Relaxed structures: Fm-3m ZrO2(111) on P-3m1 SrZn2As2(0001)

4 cells of ZrO2(111) on 3 of SrZn2As2(0001), with [1-10] along [1-100]; the film is strained by +1.3% and +1.3% in the plane and −1.2% along its normal. The learned potential PET-MAD placed the film on the substrate, for up to three pairs of terminations. DFT then relaxed up to 6 Å on each side of the interface, with the rest of the substrate held and the rest of the film rigid, and the same atoms of each slab alone.

The interface (24 As, 56 O, 12 Sr, 24 Zn and 28 Zr atoms), relaxed in r2SCAN+rVV10:
144
Lattice="0 7.2785 0 -6.3034 -3.6392 0 0 0 61.44" pbc="T T F"
Zn -4.203 -2.426 6.783
Zn -2.102 1.214 6.783
Zn -0.001 4.853 6.783
As -2.104 -1.214 7.131
As -4.205 2.425 7.131
As -0.003 2.425 7.131
Sr -4.202 0.004 9.237
Sr 0 0.004 9.237
Sr -2.101 3.643 9.237
As -4.202 -2.426 11.208
As -2.101 1.213 11.208
As 0 4.852 11.208
Zn -2.101 -1.213 11.928
Zn -4.202 2.426 11.928
Zn 0 2.426 11.928
Zn -4.202 -2.426 13.796
Zn -2.101 1.213 13.796
Zn 0 4.852 13.796
As -2.101 -1.213 14.517
As -4.202 2.426 14.517
As 0 2.426 14.517
Sr -4.202 0 16.486
Sr 0 0 16.486
Sr -2.101 3.639 16.486
As -4.202 -2.426 18.455
As -2.101 1.213 18.455
As 0 4.852 18.455
Zn -2.101 -1.213 19.175
Zn -4.202 2.426 19.175
Zn 0 2.426 19.175
Zn -4.202 -2.426 21.043
Zn -2.101 1.213 21.043
Zn 0 4.852 21.043
As -2.101 -1.213 21.764
As -4.202 2.426 21.764
As 0 2.426 21.764
Sr -4.202 0 23.733
Sr 0 0 23.733
Sr -2.101 3.639 23.733
As -4.202 -2.426 25.702
As -2.101 1.213 25.702
As 0 4.852 25.702
Zn -2.101 -1.213 26.422
Zn -4.202 2.426 26.422
Zn 0 2.426 26.422
Zn -4.202 -2.426 28.29
Zn -2.101 1.213 28.29
Zn 0 4.852 28.29
As -4.202 2.435 29.013
As -0.006 2.417 29.006
As -2.093 6.066 29.005
Sr -4.217 -0.019 30.934
Sr -0.008 0 31.001
Sr -2.07 3.658 30.992
As -4.126 -2.355 33.01
As -2.2 1.208 32.955
As -6.242 1.158 33.129
Zn -4.22 2.51 33.38
Zn -0.043 2.297 33.513
Zn -1.976 6.099 33.604
O -0.472 1.816 35.412
O -1.592 5.919 35.692
O -4.44 3.575 35.864
O -4.253 -0.087 36.007
Zr -3.413 -1.97 36.364
Zr -0.241 0.03 36.538
Zr -3.567 1.801 36.614
Zr -0.072 3.439 36.574
O -5.615 1.757 37.14
O -2.154 3.473 37.062
O -5.448 -1.849 37.437
O -2.025 0.633 37.386
O -3.089 -1.773 38.42
O -3.564 1.965 38.723
O -0.211 3.698 38.757
O -0.137 7.17 38.756
Zr -2.283 0.008 39.387
Zr -5.528 1.799 39.416
Zr -2.324 3.707 39.358
Zr -5.513 -1.82 39.488
O -4.347 -0.075 40.094
O -1.266 1.831 40.076
O -4.336 3.831 40.154
O -1.33 5.489 40.184
O -5.456 -1.782 41.602
O -2.304 0.038 41.602
O -5.456 1.857 41.602
O -2.304 3.677 41.602
Zr -4.405 0.038 42.318
Zr -1.253 1.858 42.318
Zr -4.405 3.677 42.318
Zr -1.253 5.497 42.318
O -3.355 -1.782 43.034
O -0.203 0.037 43.034
O -3.355 1.857 43.034
O -0.203 3.677 43.034
O -4.405 0.038 44.501
O -1.254 1.857 44.501
O -4.405 3.677 44.501
O -1.254 5.497 44.501
Zr -3.354 -1.782 45.217
Zr -0.203 0.038 45.217
Zr -3.354 1.858 45.217
Zr -0.203 3.677 45.217
O -5.456 -1.782 45.934
O -2.304 0.037 45.934
O -5.456 1.857 45.934
O -2.304 3.677 45.934
O -3.355 -1.782 47.4
O -0.203 0.038 47.4
O -3.355 1.857 47.4
O -0.203 3.677 47.4
Zr -5.455 -1.782 48.116
Zr -2.304 0.038 48.116
Zr -5.455 1.858 48.116
Zr -2.304 3.677 48.116
O -4.405 0.037 48.833
O -1.254 1.857 48.833
O -4.405 3.677 48.833
O -1.254 5.496 48.833
O -5.456 -1.783 50.303
O -2.304 0.036 50.303
O -5.456 1.856 50.303
O -2.304 3.676 50.303
Zr -4.412 0.038 51.012
Zr -1.26 1.857 51.012
Zr -4.412 3.677 51.012
Zr -1.26 5.497 51.012
O -3.355 -1.783 51.74
O -0.203 0.036 51.74
O -3.355 1.856 51.74
O -0.203 3.676 51.74
O -4.405 0.036 53.143
O -1.253 1.856 53.143
O -4.405 3.675 53.143
O -1.253 5.495 53.143
Zr -3.359 -1.791 53.862
Zr -0.207 0.029 53.862
Zr -3.359 1.848 53.862
Zr -0.207 3.668 53.862
O -5.453 -1.781 54.629
O -2.302 0.039 54.629
O -5.453 1.858 54.629
O -2.302 3.678 54.629

The strained slab of Fm-3m ZrO2(111) alone (56 O and 28 Zr atoms), relaxed in r2SCAN+rVV10:
84
Lattice="0 7.2785 0 -6.3034 -3.6392 0 0 0 33.6" pbc="T T F"
O -4.559 3.921 7.311
O -4.518 0.037 7.506
O -1.187 1.938 7.532
O -1.191 5.442 7.574
Zr -0.119 0.078 8.243
Zr -0.211 3.709 8.184
Zr -3.446 -1.83 8.261
Zr -3.303 1.768 8.337
O -2.341 0.059 8.893
O -5.3 2.017 8.992
O -2.523 3.641 8.969
O -5.413 -1.822 9.088
O -0.263 3.765 10.269
O -3.275 -1.731 10.418
O -0.292 0.012 10.394
O -3.292 1.788 10.479
Zr -2.287 0.016 11.107
Zr -5.473 1.866 11.114
Zr -2.297 3.695 11.107
Zr -5.467 -1.764 11.156
O -4.488 0.027 11.829
O -1.19 1.92 11.843
O -4.425 3.702 11.783
O -1.22 5.463 11.879
O -5.453 -1.774 13.309
O -2.302 0.045 13.309
O -5.453 1.865 13.309
O -2.302 3.685 13.309
Zr -4.402 0.046 14.025
Zr -1.251 1.865 14.025
Zr -4.402 3.685 14.025
Zr -1.251 5.505 14.025
O -3.352 -1.775 14.742
O -0.201 0.045 14.742
O -3.352 1.865 14.742
O -0.201 3.684 14.742
O -4.403 0.045 16.208
O -1.251 1.865 16.208
O -4.403 3.685 16.208
O -1.251 5.504 16.208
Zr -3.352 -1.774 16.924
Zr -0.2 0.046 16.924
Zr -3.352 1.865 16.924
Zr -0.2 3.685 16.924
O -5.453 -1.775 17.641
O -2.302 0.045 17.641
O -5.453 1.865 17.641
O -2.302 3.684 17.641
O -3.352 -1.774 19.108
O -0.201 0.045 19.108
O -3.352 1.865 19.108
O -0.201 3.685 19.108
Zr -5.453 -1.774 19.823
Zr -2.301 0.046 19.823
Zr -5.453 1.865 19.823
Zr -2.301 3.685 19.823
O -4.403 0.045 20.54
O -1.251 1.865 20.54
O -4.403 3.684 20.54
O -1.251 5.504 20.54
O -5.453 -1.776 22.01
O -2.302 0.044 22.01
O -5.453 1.864 22.01
O -2.302 3.683 22.01
Zr -4.409 0.045 22.719
Zr -1.258 1.865 22.719
Zr -4.409 3.685 22.719
Zr -1.258 5.504 22.719
O -3.353 -1.776 23.447
O -0.201 0.044 23.447
O -3.353 1.864 23.447
O -0.201 3.683 23.447
O -4.402 0.044 24.85
O -1.251 1.863 24.85
O -4.402 3.683 24.85
O -1.251 5.502 24.85
Zr -3.356 -1.784 25.569
Zr -0.205 0.036 25.569
Zr -3.356 1.856 25.569
Zr -0.205 3.675 25.569
O -5.451 -1.773 26.336
O -2.299 0.046 26.336
O -5.451 1.866 26.336
O -2.299 3.685 26.336
